Relaxed structures from a DFT study of the aqueous half-reaction [MoO2Cl2(OH)]²⁻ + H2O + H⁺ + e⁻ ⇌ [MoCl2(OH)4]²⁻

They can include metastable forms and fragments. Learned potentials proposed many of the starting structures.

A dissolved species (2 Cl, 1 H, 1 Mo and 3 O atoms, charge -2, doublet), relaxed in B3LYP-D4 in a continuum of water:
7
pbc="F F F"
Mo 0.434 0.113 0.087
Cl 1.15 1.387 -1.939
Cl -0.625 -1.2 1.958
O -1.336 -0.085 -0.808
O 1.643 -1.129 -0.179
O 0.689 1.497 1.132
H -1.955 -0.585 -0.251

A dissolved species (2 Cl, 3 H, 1 Mo and 4 O atoms, charge -2, doublet), relaxed in B3LYP-D4 in a continuum of water:
10
pbc="F F F"
Mo 0.199 0.31 -0.04
Cl -2.045 1.564 -0.413
Cl 0.516 -0.625 -2.445
O 1.747 -0.775 0.517
O -0.027 0.665 1.881
O -1.047 -1.275 0.033
O 0.95 1.734 -0.637
H -1.58 -1.473 -0.749
H 2.13 -1.279 -0.219
H -0.843 1.154 2.073

A dissolved species with 12 outer waters (2 Cl, 25 H, 1 Mo and 15 O atoms, charge -2, doublet), relaxed in B3LYP-D4 in a continuum of water:
43
pbc="F F F"
Mo 0.734 0.125 1.026
Cl 1.84 1.318 -0.885
Cl -0.536 -1.047 2.854
O -0.902 0.026 -0.102
O 1.876 -1.206 0.893
O 0.967 1.499 2.073
H -1.598 -0.597 0.199
O -0.055 4.062 -0.684
H -0.872 3.504 -0.694
H 0.659 3.409 -0.797
O 0.315 4.171 2.071
H 0.146 4.259 1.103
H 0.543 3.217 2.163
O -2.21 2.372 -0.584
H -2.625 2.245 -1.45
H -1.745 1.515 -0.4
O 0.763 -1.965 -3.458
H 0.016 -1.335 -3.264
H 0.392 -2.614 -4.074
O 2.521 5.67 2.697
H 2.178 6.5 3.059
H 1.714 5.139 2.475
O -1.2 -0.217 -2.805
H -0.872 0.64 -3.153
H -1.065 -0.139 -1.827
O 0.097 2.168 -3.515
H -0.37 2.972 -3.236
H 0.69 1.969 -2.764
O -1.032 -4.218 0.026
H -1.659 -3.479 0.164
H -0.237 -3.811 -0.402
O 2.692 -3.501 2.23
H 2.491 -2.655 1.772
H 1.801 -3.89 2.371
O -2.683 -2.006 0.723
H -3.65 -1.929 0.747
H -2.386 -1.879 1.644
O -0.007 -4.277 2.592
H -0.378 -4.35 1.677
H -0.201 -3.352 2.833
O 1.256 -3.159 -1.018
H 1.495 -2.438 -0.394
H 1.097 -2.718 -1.886

A dissolved species with 12 outer waters (2 Cl, 25 H, 1 Mo and 15 O atoms, charge -2, doublet), relaxed in B3LYP-D4 in a continuum of water:
43
pbc="F F F"
Mo 0.074 -0.296 -1.591
Cl 0.717 1.344 -3.306
Cl -0.766 -1.987 0.11
O -1.797 0.007 -2.103
O 1.008 -1.58 -2.354
O 0.687 0.716 -0.29
H -2.498 -0.163 -1.426
O 0.505 3.615 2.54
H 1.324 3.701 3.051
H 0.296 2.646 2.551
O 3.452 -1.831 -1.027
H 2.63 -1.757 -1.567
H 3.902 -2.619 -1.366
O -2.834 0.55 2.218
H -3.064 -0.117 2.882
H -1.851 0.643 2.282
O 2.159 -2.412 1.369
H 1.244 -2.399 1.023
H 2.706 -2.194 0.577
O 0.993 3.465 -0.223
H 0.88 2.491 -0.324
H 0.86 3.616 0.74
O -3.876 -0.199 -0.269
H -3.987 -1.173 -0.256
H -3.49 0.028 0.609
O 3.53 4.075 -1.062
H 3.93 4.625 -0.374
H 2.623 3.867 -0.722
O -0.114 0.965 2.29
H 0.507 0.375 2.782
H 0.149 0.849 1.343
O -2.592 1.938 -3.81
H -2.324 1.221 -3.177
H -1.739 2.283 -4.117
O 0.78 -4.293 -1.945
H 0.239 -4.303 -1.141
H 0.873 -3.331 -2.139
O -3.765 -3.029 -0.406
H -3.939 -3.311 -1.318
H -2.795 -2.907 -0.366
O 1.81 -0.642 3.432
H 2.001 -1.28 2.697
H 1.548 -1.196 4.182

A dissolved species with 12 outer waters (2 Cl, 27 H, 1 Mo and 16 O atoms, charge -2, doublet), relaxed in B3LYP-D4 in a continuum of water:
46
pbc="F F F"
Mo -0.012 0.484 -0.855
Cl -2.534 0.708 -1.655
Cl 0.766 -0.51 -3.125
O 1.762 0.134 -0.104
O -0.581 0.979 0.966
O -0.625 -1.439 -0.58
O 0.167 2.006 -1.598
H -1.185 -1.884 -1.247
H 2.348 -0.439 -0.649
H -1.55 0.945 1.129
O 0.038 -0.484 3.206
H -0.149 0.079 2.414
H 0.864 -0.956 2.94
O -1.417 1.302 -4.615
H -0.651 0.743 -4.371
H -1.97 1.254 -3.81
O 3.154 -1.92 -1.48
H 2.571 -2.524 -0.965
H 2.625 -1.709 -2.271
O 0.571 3.058 2.352
H 0.666 2.661 3.246
H 0.112 2.356 1.831
O 0.773 1.635 4.786
H 1.7 1.524 5.044
H 0.543 0.804 4.296
O -2.566 -2.371 -2.468
H -2.815 -1.432 -2.348
H -3.257 -2.868 -2.004
O 2.961 2.364 1.044
H 2.606 1.56 0.603
H 2.184 2.7 1.545
O -3.324 0.365 1.467
H -3.467 0.402 0.503
H -2.944 -0.535 1.618
O 1.27 -3.225 0.084
H 0.917 -4.122 -0.008
H 0.528 -2.606 -0.168
O 2.297 -1.533 2.059
H 1.994 -2.322 1.562
H 2.178 -0.822 1.387
O -0.433 3.898 -4.666
H -0.674 4.259 -5.531
H -0.792 2.979 -4.67
O -1.912 -2.013 1.768
H -1.451 -1.841 0.907
H -1.288 -1.645 2.428

A dissolved species with 12 outer waters (2 Cl, 27 H, 1 Mo and 16 O atoms, charge -2, doublet), relaxed in B3LYP-D4 in a continuum of water:
46
pbc="F F F"
Mo -0.793 0.902 -0.676
Cl -3.181 1.857 -1.028
Cl -0.376 0.625 -3.243
O 0.848 -0.116 -0.301
O -1.095 0.862 1.257
O -1.773 -0.837 -0.996
O -0.194 2.49 -0.911
H -2.34 -0.971 -1.767
H 1.105 -0.763 -0.997
H -1.751 1.506 1.609
O 2.086 -1.334 1.775
H 1.611 -0.826 1.068
H 3.018 -1.03 1.694
O -3.47 -4.53 1.031
H -3.107 -5.426 0.969
H -2.686 -3.935 0.925
O 3.204 1.268 -0.636
H 3.282 0.972 -1.569
H 2.321 0.898 -0.394
O 1.331 -3.605 0.343
H 1.722 -2.907 0.919
H 0.361 -3.444 0.434
O 4.603 -0.242 1.177
H 5.161 -0.882 0.71
H 4.188 0.306 0.462
O -2.815 5.034 -1.238
H -3.665 5.422 -0.978
H -2.978 4.066 -1.247
O -0.966 4.63 0.822
H -0.515 3.907 0.341
H -1.609 4.954 0.151
O 1.714 -2.223 -1.97
H 0.987 -2.463 -2.564
H 1.61 -2.813 -1.177
O -2.831 2.943 2.039
H -3.342 2.749 1.232
H -2.167 3.604 1.727
O -0.566 -1.247 2.86
H 0.403 -1.335 2.772
H -0.771 -0.438 2.323
O -1.324 -2.86 0.723
H -1.112 -2.353 1.545
H -1.511 -2.152 0.048
O 2.818 0.094 -3.189
H 1.902 0.424 -3.302
H 2.666 -0.78 -2.775
